Relaxed crystal structures

Ni2SbTe2 (R3m), relaxed in r2SCAN+rVV10:
{"group": "R3m", "cell": {"a": 3.767, "c": 26.397}, "sites": [["Sb", "3a", 0, 0, 0], ["Te", "3a", 0, 0, 0.109], ["Te", "3a", 0, 0, 0.8913], ["Ni", "3a", 0, 0, 0.7202], ["Ni", "3a", 0, 0, 0.6126]]}

Sc2SbTe2 (R-3m), relaxed in r2SCAN+rVV10:
{"group": "R-3m", "cell": {"a": 4.113, "c": 29.823}, "sites": [["Sb", "3a", 0, 0, 0], ["Sc", "6c", 0, 0, 0.3932], ["Te", "6c", 0, 0, 0.2207]]}
